Relaxed structures: Cmcm FeAl6(100) on F-43m ScNiBi(110)

1 cell of FeAl6(100) on 2 of ScNiBi(110), with [010] along [001]; the film is strained by +1.1% and −3.0% in the plane and +0.8% along its normal. The learned potential PET-MAD placed the film on the substrate, for up to three pairs of terminations. DFT then relaxed up to 6 Å on each side of the interface, with the rest of the substrate held and the rest of the film rigid, and the same atoms of each slab alone.

The interface (48 Al, 22 Bi, 8 Fe, 22 Ni and 22 Sc atoms), relaxed in r2SCAN+rVV10:
122
Lattice="0 6.1952 0 -8.7614 0 0 0 0 51.2" pbc="T T F"
Bi -8.761 3.163 6.712
Bi -4.38 3.163 6.712
Sc -4.384 0.108 7.018
Sc -0.003 0.108 7.018
Ni -6.57 1.647 7.089
Ni -2.189 1.647 7.089
Sc -6.569 3.093 9.036
Sc -2.188 3.093 9.036
Ni -4.38 4.637 9.079
Ni 0 4.637 9.079
Bi -6.574 6.178 9.116
Bi -2.193 6.178 9.116
Sc -4.381 0.001 11.282
Sc 0 0.001 11.282
Ni -6.57 1.552 11.287
Ni -2.189 1.552 11.287
Bi -4.381 3.099 11.269
Bi 0 3.099 11.269
Bi -6.571 0 13.453
Bi -2.19 0 13.453
Sc -6.571 3.098 13.453
Sc -2.19 3.098 13.453
Ni -4.381 4.646 13.453
Ni 0 4.646 13.453
Sc -4.381 0 15.643
Sc 0 0 15.643
Ni -6.571 1.549 15.643
Ni -2.19 1.549 15.643
Bi -4.381 3.098 15.643
Bi 0 3.098 15.643
Bi -6.571 0 17.833
Bi -2.19 0 17.833
Sc -6.571 3.098 17.833
Sc -2.19 3.098 17.833
Ni -4.381 4.646 17.833
Ni 0 4.646 17.833
Sc -4.381 0 20.024
Sc 0 0 20.024
Ni -6.571 1.549 20.024
Ni -2.19 1.549 20.024
Bi -4.381 3.098 20.024
Bi 0 3.098 20.024
Bi -6.571 0 22.214
Bi -2.19 0 22.214
Sc -6.571 3.098 22.214
Sc -2.19 3.098 22.214
Ni -4.381 4.646 22.214
Ni 0 4.646 22.214
Ni -6.575 1.538 24.418
Ni -2.194 1.538 24.38
Bi -8.753 3.082 24.382
Bi -4.398 3.086 24.389
Sc -8.751 6.185 24.408
Sc -4.396 6.186 24.415
Sc -2.199 3.06 26.523
Ni -8.741 4.647 26.53
Sc -6.583 3.093 26.601
Ni -4.41 4.645 26.556
Bi -2.188 6.141 26.551
Bi -6.576 0.008 26.653
Ni -2.181 1.44 28.673
Bi -4.338 3.079 28.7
Bi -0.088 3.058 28.683
Sc -4.314 0.06 28.843
Sc -0.031 6.082 28.891
Ni -6.617 1.454 29.035
Al -2.089 0.337 30.813
Al -6.408 5.96 30.818
Al -8.184 1.722 31.063
Al -3.891 4.511 31.125
Al -5.494 2.203 31.301
Al -1.089 4.03 31.388
Fe -4.36 0.31 32.318
Al -3.001 2.323 32.286
Al -7.329 3.964 32.266
Fe -8.731 5.968 32.279
Al -6.604 0.346 33.377
Al -2.213 5.974 33.388
Al -0.244 1.843 33.574
Al -4.608 4.458 33.641
Al -4.336 1.4 34.504
Al -8.703 4.881 34.473
Al -6.636 2.969 34.618
Al -2.247 3.327 34.615
Al -7.659 0.894 35.908
Al -1.489 0.952 35.876
Al -5.876 5.343 35.885
Al -3.274 5.4 35.919
Fe -0.132 2.905 35.952
Fe -4.514 3.392 35.964
Al -6.725 3.144 37.231
Al -2.346 3.146 37.228
Al -4.535 1.337 37.28
Al -0.158 4.956 37.283
Al -6.727 0.048 38.324
Al -2.347 0.051 38.326
Al -0.154 1.855 38.271
Al -4.533 4.438 38.271
Fe -4.541 0.277 39.634
Al -5.833 2.255 39.634
Al -3.241 2.266 39.633
Al -7.619 4.039 39.631
Al -1.444 4.032 39.633
Fe -0.151 6.016 39.634
Al -6.723 0.047 40.97
Al -2.345 0.049 40.966
Al -0.154 1.803 41.038
Al -4.533 4.488 41.038
Al -4.532 1.36 41.924
Al -0.152 4.933 41.919
Al -6.724 3.148 42.031
Al -2.347 3.148 42.03
Fe -0.153 2.88 43.227
Fe -4.535 3.415 43.237
Al -7.653 0.893 43.58
Al -1.417 0.894 43.581
Al -5.794 5.404 43.587
Al -3.27 5.403 43.58
Al -0.161 4.877 44.548
Al -4.531 1.421 44.551
Al -6.729 3.15 44.587
Al -2.344 3.148 44.59

The strained slab of Cmcm FeAl6(100) alone (48 Al and 8 Fe atoms), relaxed in r2SCAN+rVV10:
56
Lattice="0 6.1952 0 -8.7614 0 0 0 0 26.88" pbc="T T F"
Al -2.145 0.196 6.638
Al -8.559 1.722 6.642
Al -4.175 4.529 6.644
Al -6.524 6.054 6.641
Al -5.617 2.303 7.178
Al -1.238 3.949 7.16
Al -3.131 2.331 7.842
Al -7.518 3.917 7.84
Fe -4.428 0.333 7.934
Fe -0.047 5.917 7.933
Al -6.663 0.248 9.146
Al -2.282 5.998 9.143
Al -0.245 1.805 9.248
Al -4.626 4.444 9.249
Al -4.381 1.395 10.138
Al -0.001 4.855 10.138
Al -6.671 2.955 10.226
Al -2.29 3.294 10.227
Al -1.524 0.941 11.524
Al -5.906 5.306 11.525
Al -7.7 0.88 11.571
Fe -0.17 2.892 11.589
Fe -4.551 3.357 11.59
Al -3.32 5.37 11.572
Al -4.574 1.315 12.919
Al -6.764 3.121 12.87
Al -2.386 3.124 12.867
Al -0.197 4.933 12.921
Al -0.193 1.833 13.91
Al -4.573 4.416 13.909
Al -6.766 0.026 13.962
Al -2.386 0.028 13.964
Fe -4.58 0.254 15.272
Al -5.872 2.232 15.272
Al -3.281 2.244 15.271
Al -7.658 4.016 15.27
Al -1.484 4.009 15.271
Fe -0.19 5.994 15.273
Al -6.762 0.024 16.608
Al -2.385 0.027 16.605
Al -0.194 1.781 16.676
Al -4.573 4.466 16.677
Al -4.572 1.338 17.562
Al -0.192 4.911 17.557
Al -6.764 3.126 17.669
Al -2.386 3.126 17.668
Fe -0.193 2.858 18.865
Fe -4.575 3.393 18.875
Al -7.693 0.87 19.218
Al -1.456 0.871 19.219
Al -5.833 5.382 19.225
Al -3.309 5.381 19.219
Al -4.571 1.399 20.19
Al -6.769 3.127 20.225
Al -2.384 3.125 20.228
Al -0.201 4.854 20.187
